Relaxed structures from a DFT study of O on B's site beside Cl on N's site in free-standing monolayer h-BN

They can include metastable forms and reference structures, such as a clean host or a free molecule. Learned potentials proposed many of the starting structures, and made any amorphous part.

A slab (B80ClN80O, net moment 1 μB), relaxed in HSE06:
162
Lattice="22.4557 0 0 -11.2278 19.4472 0 0 0 16" pbc="T T F"
O 11.239 19.322 6.642
B 11.227 15.086 6.915
N 11.229 16.517 6.855
N 8.728 12.229 7.048
N 11.225 12.223 7.002
N 13.722 12.229 7.04
B 9.977 12.941 7.001
B 12.474 12.941 6.998
N 9.977 14.379 6.962
N 12.475 14.378 6.961
B 8.738 15.109 7.027
B 13.715 15.107 7.028
B 10.003 17.24 6.963
B 12.456 17.239 6.977
N 10.032 18.669 7.022
B 20.051 0.008 7.127
N 11.223 7.909 7.143
B 9.974 8.628 7.126
B 12.472 8.629 7.125
N 7.479 10.074 7.121
N 9.975 10.068 7.081
N 12.473 10.068 7.079
N 14.969 10.075 7.114
B 6.235 10.801 7.133
B 8.728 10.789 7.082
B 11.224 10.785 7.052
B 13.72 10.79 7.076
B 16.214 10.802 7.121
N -6.242 12.243 7.098
N 6.237 12.243 7.114
N -3.748 12.254 7.146
B -4.997 12.97 7.122
B 4.993 12.971 7.14
B 7.485 12.957 7.076
B 14.966 12.956 7.064
N -7.492 14.397 7.065
N -5.001 14.412 7.127
N 4.998 14.413 7.145
N 7.489 14.399 7.074
B -6.251 15.128 7.111
B 6.249 15.13 7.124
N -8.748 16.548 7.069
N -6.262 16.571 7.145
N 8.747 16.552 7.054
B -7.516 17.287 7.144
B 7.515 17.289 7.128
N -10.026 18.664 7.059
B 2.405 0.008 7.246
B 7.454 -0.001 7.221
B 9.968 0 7.225
B 12.482 0.001 7.231
B 14.997 0.001 7.228
B 17.518 0 7.207
N 4.936 1.438 7.241
N 7.454 1.439 7.231
N 9.968 1.439 7.234
N 12.48 1.44 7.24
N 14.993 1.44 7.24
N 17.509 1.442 7.224
N 20.04 1.454 7.172
B -1.231 2.246 7.217
B 6.198 2.154 7.24
B 8.712 2.154 7.233
B 11.223 2.155 7.236
B 13.735 2.156 7.241
B 16.246 2.157 7.238
B 18.758 2.164 7.224
N 8.717 3.594 7.229
N 11.223 3.594 7.23
N 13.729 3.595 7.236
N 16.233 3.598 7.243
B 7.466 4.312 7.233
B 9.97 4.311 7.22
B 12.475 4.312 7.224
B 14.978 4.315 7.234
N 7.472 5.753 7.218
N 9.972 5.751 7.199
N 12.474 5.752 7.201
N 14.974 5.755 7.217
N 17.47 5.763 7.25
B 6.225 6.476 7.224
B 8.723 6.471 7.191
B 11.223 6.47 7.181
B 13.723 6.472 7.192
B 16.22 6.48 7.219
N -3.746 7.935 7.233
N 3.737 7.93 7.237
N 6.229 7.917 7.192
N 8.725 7.911 7.157
N 13.722 7.912 7.156
N 16.218 7.92 7.189
B -4.994 8.649 7.193
B 4.985 8.645 7.198
B 7.478 8.634 7.156
B 14.969 8.636 7.152
B -2.499 8.66 7.234
B 2.494 8.658 7.242
N -4.993 10.088 7.158
N -2.499 10.098 7.198
N -0.002 10.102 7.219
N 2.494 10.098 7.206
N 4.987 10.086 7.168
B -3.748 10.814 7.166
B -1.251 10.82 7.197
B 1.247 10.82 7.203
B 3.743 10.813 7.178
N -1.251 12.259 7.176
N 1.247 12.259 7.184
N 3.744 12.254 7.162
B -2.501 12.977 7.161
B -0.002 12.979 7.179
B 2.497 12.977 7.174
N -2.502 14.417 7.162
N -0.001 14.419 7.179
N 2.5 14.418 7.176
B -3.754 15.134 7.155
B -1.253 15.137 7.178
B 1.25 15.137 7.186
B 3.751 15.135 7.172
N -3.76 16.575 7.177
N -1.255 16.577 7.193
N 1.252 16.577 7.2
N 3.758 16.576 7.191
N 6.261 16.573 7.151
B -5.015 17.291 7.182
B -2.509 17.293 7.196
B -0.002 17.293 7.206
B 2.506 17.293 7.207
B 5.012 17.292 7.187
N -7.555 18.728 7.219
N -5.031 18.731 7.214
N -2.515 18.732 7.215
N -0.002 18.733 7.222
N 2.511 18.733 7.225
N 5.028 18.733 7.213
N 7.554 18.733 7.17
B -6.294 19.445 7.232
B 3.681 2.156 7.315
N -1.239 3.649 7.341
N 6.212 3.594 7.251
N 18.733 3.606 7.259
B 4.965 4.316 7.289
B 17.477 4.322 7.252
B -2.495 4.353 7.306
N -2.497 5.787 7.31
N 2.485 5.777 7.332
N 4.975 5.759 7.265
B -3.746 6.497 7.265
B -1.25 6.509 7.321
B 1.246 6.508 7.341
B 3.734 6.489 7.275
N -1.251 7.945 7.272
N 1.245 7.945 7.284
B -0.002 8.664 7.26
N 2.409 1.443 7.396
N 3.713 3.599 7.355
B 2.478 4.338 7.415
N -0.002 5.796 7.383
B 0.006 4.365 7.457
N 1.233 3.637 7.588
B 1.271 2.218 7.865
Cl 0.422 1.593 9.358

A slab (B80ClN80O, charge +1), relaxed in rev-vdW-DF2:
162
Lattice="22.5838 0 0 -11.2919 19.5581 0 0 0 16" pbc="T T F"
O 11.292 19.441 6.88
B 11.292 15.178 7.146
N 11.292 16.628 7.104
B 11.292 10.851 7.232
N 8.782 12.304 7.25
N 11.292 12.3 7.2
B 10.037 13.019 7.208
B 12.547 13.019 7.208
N 10.036 14.469 7.188
N 12.547 14.469 7.188
B 10.053 17.34 7.234
B 12.53 17.34 7.234
B 8.782 6.514 7.347
B 11.292 6.512 7.331
N 8.781 7.961 7.315
N 11.292 7.959 7.295
N 13.803 7.961 7.321
B 7.529 8.688 7.329
B 10.037 8.683 7.285
B 12.546 8.683 7.288
B 15.055 8.688 7.336
N 7.527 10.135 7.307
N 10.036 10.131 7.253
N 12.547 10.131 7.255
N 15.057 10.135 7.312
B 6.275 10.864 7.339
B 8.782 10.855 7.266
B 13.801 10.855 7.269
B 16.308 10.864 7.343
N -6.275 12.313 7.336
N 6.275 12.313 7.335
N 13.802 12.304 7.251
B 7.53 13.031 7.294
B 15.053 13.031 7.295
N -7.534 14.483 7.311
N 7.533 14.483 7.312
B 8.788 15.194 7.27
B 13.796 15.194 7.27
N -8.796 16.65 7.326
N 8.796 16.65 7.327
N -10.07 18.785 7.343
N 10.069 18.785 7.343
N 10.032 1.448 7.442
N 12.552 1.448 7.444
B 8.776 2.171 7.436
B 11.292 2.17 7.428
B 13.807 2.171 7.441
N 8.776 3.618 7.408
N 11.292 3.618 7.398
N 13.807 3.618 7.414
B 7.525 4.344 7.413
B 10.036 4.341 7.384
B 12.548 4.341 7.387
B 15.058 4.344 7.421
N 7.524 5.791 7.384
N 10.035 5.788 7.35
N 12.548 5.788 7.354
N 15.06 5.791 7.393
B 6.275 6.521 7.404
B 13.801 6.514 7.354
B 16.309 6.521 7.414
N 6.271 7.966 7.375
N 16.312 7.966 7.384
B -5.023 8.698 7.412
B 5.022 8.698 7.404
N -5.02 10.143 7.389
N 5.019 10.143 7.384
B -3.767 10.872 7.419
B 3.767 10.872 7.416
N -3.767 12.32 7.412
N 3.767 12.32 7.411
B -5.023 13.041 7.38
B -2.513 13.046 7.438
B 2.513 13.046 7.438
B 5.023 13.041 7.379
N -5.027 14.492 7.396
N -2.515 14.495 7.444
N 2.515 14.495 7.445
N 5.027 14.492 7.398
B -6.283 15.211 7.374
B -3.772 15.216 7.433
B 3.771 15.216 7.435
B 6.283 15.211 7.376
N -6.294 16.665 7.419
N 6.293 16.665 7.422
B -7.55 17.38 7.418
B 7.55 17.38 7.42
B 7.51 0 7.474
B 10.032 0 7.46
B 12.552 0 7.462
B 15.074 0 7.478
N 4.992 1.449 7.512
N 7.512 1.448 7.459
N 15.072 1.449 7.466
N 17.592 1.449 7.518
B 6.263 2.173 7.472
B 16.321 2.173 7.48
N 6.262 3.62 7.456
N 16.321 3.62 7.464
B 5.02 4.353 7.5
B 17.563 4.353 7.509
N 5.015 5.796 7.466
N 17.569 5.796 7.476
B -3.771 6.534 7.512
B 3.771 6.534 7.504
N -3.765 7.975 7.471
N 3.764 7.975 7.464
B -2.513 8.705 7.496
B 0 8.709 7.542
B 2.513 8.705 7.492
N -2.511 10.148 7.462
N 2.51 10.148 7.459
N 0 10.15 7.496
B -1.256 10.876 7.473
B 1.256 10.876 7.471
N -1.256 12.323 7.457
N 1.256 12.323 7.457
B 0 13.048 7.46
N 0 14.496 7.461
B -1.258 15.219 7.459
B 1.257 15.219 7.46
N -3.778 16.667 7.455
N -1.26 16.668 7.467
N 1.259 16.668 7.468
N 3.778 16.667 7.459
B -5.035 17.386 7.458
B -2.518 17.388 7.466
B 0 17.389 7.469
B 2.518 17.388 7.469
B 5.035 17.386 7.462
N -7.586 18.836 7.514
N -5.051 18.838 7.489
N -2.524 18.838 7.469
N 0 18.838 7.465
N 2.524 18.838 7.472
N 5.05 18.838 7.493
N 7.586 18.836 7.517
B -8.85 19.552 7.546
B -6.308 19.553 7.515
B 6.308 19.553 7.52
B 8.85 19.552 7.548
B 3.763 2.181 7.597
B 18.821 2.181 7.603
N 3.754 3.627 7.598
N 18.83 3.627 7.605
N -2.51 5.811 7.608
N 2.51 5.811 7.602
B -1.259 6.543 7.64
B 1.259 6.543 7.637
N -1.255 7.979 7.561
N 1.255 7.979 7.558
N 2.476 1.451 7.742
N 20.108 1.451 7.745
B -2.528 4.382 7.69
B 2.528 4.382 7.685
N 0 5.813 7.737
N -1.264 3.663 7.926
N 1.265 3.663 7.924
B 0 4.395 7.899
B 1.401 2.275 8.094
B 21.184 2.275 8.096
Cl 0.001 1.481 9.12

A slab (B80ClN80O, net moment 1 μB), relaxed in rev-vdW-DF2:
162
Lattice="22.5838 0 0 -11.2919 19.5581 0 0 0 16" pbc="T T F"
B 5.104 0.004 6.536
N 5.105 1.451 6.538
B 2.667 0.026 6.606
B 7.581 -0.001 6.611
N 2.665 1.442 6.605
N 7.582 1.451 6.61
B 3.87 2.182 6.605
B 6.338 2.181 6.596
B -4.991 17.381 6.638
N -7.427 18.831 6.551
N -4.956 18.828 6.57
N 10.066 1.45 6.736
B 8.822 2.181 6.683
N 3.785 3.607 6.709
N 6.301 3.628 6.664
N 8.805 3.632 6.716
B 5.036 4.342 6.724
B 7.549 4.356 6.717
N -6.258 16.669 6.671
N -3.744 16.651 6.699
B -7.506 17.406 6.659
B -2.487 17.375 6.721
N -2.471 18.825 6.678
N -9.933 19.054 6.744
B -1.226 19.556 6.742
O 0.475 0.733 6.808
B 1.347 1.917 6.794
B 11.31 2.18 6.812
N 11.303 3.632 6.818
B 2.474 4.229 6.84
B 10.052 4.361 6.779
N 5.022 5.78 6.812
N 7.537 5.804 6.781
N 10.045 5.812 6.809
B 6.276 6.516 6.825
B 8.789 6.535 6.815
B 11.295 6.541 6.849
B -5.021 13.044 6.839
B -7.543 13.089 6.847
N -7.551 14.548 6.807
N -5.019 14.492 6.783
N -2.505 14.472 6.827
B -6.271 15.228 6.754
B -3.756 15.204 6.768
B -1.249 15.194 6.847
B -8.808 15.309 6.83
N -1.241 16.645 6.802
N -8.819 16.783 6.778
N 0.017 18.825 6.826
N 12.555 1.45 6.888
N 1.202 3.419 6.923
N 13.799 3.631 6.948
B 12.551 4.361 6.879
N 2.486 5.698 6.907
N 12.547 5.813 6.877
B 3.744 6.46 6.882
B 13.798 6.54 6.915
N 3.75 7.917 6.931
N 6.272 7.963 6.888
N 8.785 7.985 6.862
N 11.292 7.994 6.867
N 13.796 7.992 6.901
B 5.005 8.664 6.934
B 7.525 8.7 6.9
B 10.037 8.718 6.88
B 12.544 8.724 6.885
B 15.05 8.716 6.915
N -5.028 10.146 6.916
N -2.512 10.115 6.946
N 10.036 10.171 6.917
N 12.541 10.178 6.891
N 15.046 10.17 6.894
B -1.256 10.835 6.948
B -6.282 10.888 6.89
B -3.765 10.855 6.913
B 11.288 10.907 6.914
B 13.793 10.907 6.886
N -6.288 12.342 6.857
N -3.768 12.306 6.874
N -1.257 12.288 6.921
N 11.287 12.364 6.938
N 13.787 12.365 6.875
B -2.508 13.022 6.874
B -0.002 13.012 6.941
B 12.535 13.105 6.903
N 0 14.464 6.916
N 12.529 14.57 6.9
N 1.255 16.644 6.944
B 0.009 17.373 6.855
B -10.097 17.569 6.878
B 1.262 19.556 6.904
B 13.8 2.179 6.97
B 15.048 4.357 7.011
N 15.049 5.808 6.972
B 1.24 6.437 6.972
B 16.303 6.529 6.996
N -1.257 7.915 7.009
N 1.245 7.899 6.972
N -3.771 7.953 6.99
N 16.302 7.979 6.95
B -0.004 8.641 6.986
B 2.496 8.641 6.964
B -2.509 8.661 6.983
B 17.56 8.694 6.953
N -0.005 10.097 6.972
N 2.5 10.098 6.986
N 5.01 10.117 6.982
N 7.526 10.15 6.954
B 1.248 10.828 6.981
B 3.753 10.835 7.002
B 6.263 10.858 6.995
B 8.779 10.89 6.961
N 1.249 12.282 6.981
N 3.756 12.289 7.034
N 6.266 12.309 7.05
N 8.782 12.342 7.018
B 2.502 13.013 7.015
B 10.034 13.088 7.009
N 2.503 14.465 7.024
B 1.252 15.192 6.962
B 11.281 15.308 7.009
B 2.503 17.374 7.02
N 2.505 18.826 7.005
B 15.041 -0.002 7.105
N 15.044 1.45 7.079
N 16.293 3.627 7.12
N -0.006 5.691 7.054
N -2.521 5.76 7.105
N 17.552 5.794 7.07
B -1.253 6.457 7.064
B 18.812 6.504 7.053
B 5.007 13.024 7.069
B 7.518 13.048 7.072
N 5.007 14.475 7.117
N 10.036 14.545 7.077
B 3.752 15.197 7.086
N 3.751 16.648 7.108
N 11.275 16.782 7.072
B 16.289 2.178 7.174
B -0.013 4.222 7.168
B 17.545 4.348 7.172
N 7.516 14.496 7.15
B 6.257 15.21 7.18
B 8.767 15.235 7.184
B 4.996 17.379 7.209
N 4.991 18.829 7.233
N 17.529 1.45 7.336
N 18.788 3.619 7.333
B 20.051 4.324 7.29
N 6.249 16.658 7.264
N 8.75 16.675 7.333
B 17.522 0.002 7.378
B 7.493 17.392 7.391
B 10.012 17.421 7.407
B 18.77 2.176 7.471
N -1.286 3.585 7.486
N 7.469 18.837 7.531
B 20.003 0.016 7.763
N 19.996 1.468 7.802
N 9.842 18.736 7.896
B 21.141 2.288 8.109
Cl -0.361 1.839 9.464

A slab (B80ClN80O, charge -1), relaxed in rev-vdW-DF2:
162
Lattice="22.5838 0 0 -11.2919 19.5581 0 0 0 16" pbc="T T F"
B 2.655 0.03 6.581
B 5.099 0.004 6.578
N 2.68 1.448 6.579
N 5.114 1.452 6.576
B 3.876 2.183 6.606
B 6.342 2.181 6.642
N -7.43 18.835 6.569
N -4.956 18.829 6.623
B 7.579 -0.001 6.672
O 0.479 0.782 6.662
N 7.586 1.451 6.673
B 1.35 1.924 6.7
N 3.791 3.613 6.683
N 6.306 3.63 6.694
B 5.037 4.343 6.719
N -6.263 16.671 6.693
N -3.747 16.651 6.727
B -7.521 17.41 6.673
B -4.998 17.382 6.675
N -2.472 18.825 6.737
N -9.95 19.071 6.662
N 10.069 1.449 6.811
B 8.825 2.181 6.752
N 1.207 3.431 6.826
N 8.809 3.632 6.78
B 2.472 4.231 6.774
B 7.552 4.357 6.759
N 2.486 5.704 6.836
N 5.024 5.784 6.789
N 7.54 5.805 6.809
B 3.742 6.462 6.829
B 6.276 6.518 6.821
N -3.771 12.305 6.848
B -5.025 13.045 6.83
B -2.512 13.021 6.843
N -5.022 14.492 6.784
N -2.508 14.471 6.813
N -7.555 14.551 6.813
B -6.279 15.231 6.764
B -3.761 15.204 6.773
B -1.252 15.193 6.84
B -8.82 15.321 6.835
N -1.245 16.644 6.823
N -8.831 16.791 6.774
B -2.491 17.374 6.758
B -1.226 19.555 6.808
B 11.314 2.178 6.895
N 11.306 3.632 6.904
B 10.056 4.361 6.852
N 10.048 5.812 6.876
B 1.235 6.434 6.892
B 8.791 6.536 6.857
B 11.299 6.542 6.924
N -1.259 7.913 6.945
N 1.242 7.9 6.888
N 3.749 7.921 6.869
N 6.272 7.965 6.87
N 8.786 7.986 6.891
N 11.294 7.994 6.93
B -0.007 8.638 6.909
B 2.492 8.641 6.887
B -2.51 8.657 6.941
B 5.003 8.666 6.888
B 7.526 8.704 6.899
B 10.038 8.722 6.92
B 12.546 8.726 6.946
N -5.029 10.145 6.912
N -2.515 10.113 6.898
N -0.008 10.096 6.896
N 2.497 10.098 6.909
N 5.007 10.118 6.929
N 7.525 10.152 6.94
N 10.036 10.173 6.941
N 12.542 10.179 6.934
N 15.046 10.17 6.927
B -1.259 10.832 6.887
B 1.244 10.827 6.906
B 3.749 10.836 6.937
B -6.283 10.889 6.9
B -3.768 10.854 6.886
B 11.287 10.915 6.943
B 13.792 10.912 6.919
N -6.29 12.343 6.858
N -1.26 12.286 6.869
N 1.245 12.28 6.917
N 13.786 12.367 6.893
B -0.005 13.011 6.891
B -7.547 13.095 6.856
B 12.532 13.116 6.918
N -0.004 14.462 6.888
N 12.526 14.573 6.907
B 1.25 15.191 6.945
B 0.008 17.372 6.885
B -10.138 17.584 6.866
N 0.016 18.824 6.883
N 12.557 1.448 6.973
B 12.556 4.359 6.974
N -0.008 5.69 6.976
N 12.55 5.812 6.968
B -1.255 6.45 7.008
B 13.803 6.538 7.001
N -3.771 7.95 6.98
N 13.798 7.992 6.972
N 16.304 7.977 6.994
B 15.052 8.716 6.965
B 17.561 8.691 6.963
B 6.261 10.861 6.959
B 8.779 10.897 6.962
N 3.75 12.287 6.974
N 6.261 12.308 7.01
N 8.779 12.344 7.007
N 11.286 12.367 6.955
B 2.498 13.012 6.96
B 5.004 13.026 7.022
B 7.515 13.055 7.046
B 10.031 13.101 7.011
N 2.497 14.462 6.989
B 11.272 15.33 7.019
N 1.252 16.642 6.955
B 2.504 17.372 7.042
B 1.265 19.553 6.97
B 13.808 2.174 7.063
N 13.802 3.629 7.05
B -0.017 4.211 7.093
B 15.056 4.351 7.11
N -2.518 5.754 7.086
N 15.052 5.806 7.062
N 17.557 5.789 7.12
B 16.308 6.524 7.06
B 18.817 6.496 7.06
N 4.999 14.472 7.083
N 7.508 14.494 7.124
N 10.031 14.547 7.074
B 3.75 15.196 7.064
N 3.745 16.643 7.11
N 11.262 16.784 7.088
N 2.505 18.823 7.057
N 15.048 1.446 7.164
N 16.299 3.623 7.215
B 17.558 4.337 7.24
B 6.254 15.213 7.159
B 8.76 15.254 7.169
B 5 17.375 7.222
B 3.759 19.55 7.165
B 16.305 2.167 7.263
B 20.061 4.31 7.291
N 6.241 16.652 7.264
N 8.744 16.671 7.327
N 4.994 18.824 7.27
N 17.537 1.443 7.412
N -1.275 3.574 7.446
N 18.799 3.612 7.385
B 7.5 17.392 7.396
B 6.256 19.543 7.423
B 18.797 2.154 7.548
B 9.985 17.487 7.479
N 7.48 18.828 7.557
B 8.79 19.5 7.835
N 20.01 1.455 7.878
N 9.974 18.794 7.92
B 21.163 2.269 8.104
Cl -0.261 1.91 9.431
